Relaxed surfaces of CsBi3C8 (P21/m)

Miller indices refer to the conventional cell with roughly a = 9.9 Å, b = 4.3 Å, c = 12.2 Å, beta = 88.5°. A slab's termination, or an adsorbate's site, needn't be the most stable one. Unless it was free, the lattice is the bulk crystal's, which may come from another functional.

A (001) slab (12 Bi, 32 C and 4 Cs atoms), relaxed in r2SCAN+rVV10 with the first 6 atoms held:
48
Lattice="8.5353 0 0 0 9.846 0 0 0 28.5855" pbc="T T F"
Bi 1.067 9.357 12.067
Bi 5.335 9.357 12.067
Bi 3.201 2.538 13.701
Bi 7.468 2.538 13.701
Cs 1.067 5.916 13.921
Cs 5.335 5.916 13.921
Cs 7.468 2.284 8.213
Bi 1.052 5.773 8.389
Bi 5.35 5.773 8.389
Bi 3.201 8.686 10.036
Bi 7.468 8.668 10.05
Bi 3.201 5.656 10.42
Bi 7.468 5.691 10.465
Bi 1.078 2.489 11.622
Bi 5.323 2.489 11.622
C 2.488 0.462 17.122
C 3.914 0.462 17.122
C 1.775 1.695 17.136
C 4.627 1.695 17.136
C 2.488 2.927 17.142
C 3.913 2.927 17.142
C 6.758 0.464 17.186
C 8.179 0.464 17.186
C 0.353 1.695 17.18
C 6.048 1.695 17.18
C 6.758 2.925 17.197
C 8.179 2.925 17.197
C 0.354 4.157 17.187
C 1.777 4.158 17.173
C 4.625 4.158 17.173
C 6.047 4.157 17.187
C 2.49 5.389 17.179
C 3.912 5.389 17.179
C 6.757 5.388 17.191
C 8.18 5.388 17.191
C 0.355 6.621 17.195
C 1.778 6.621 17.19
C 4.623 6.621 17.19
C 6.047 6.621 17.195
C 2.489 7.851 17.17
C 3.912 7.851 17.17
C 6.757 7.852 17.186
C 8.18 7.852 17.186
C 0.354 9.081 17.178
C 1.777 9.08 17.159
C 4.624 9.08 17.159
C 6.048 9.081 17.178
Cs 3.201 1.615 19.979
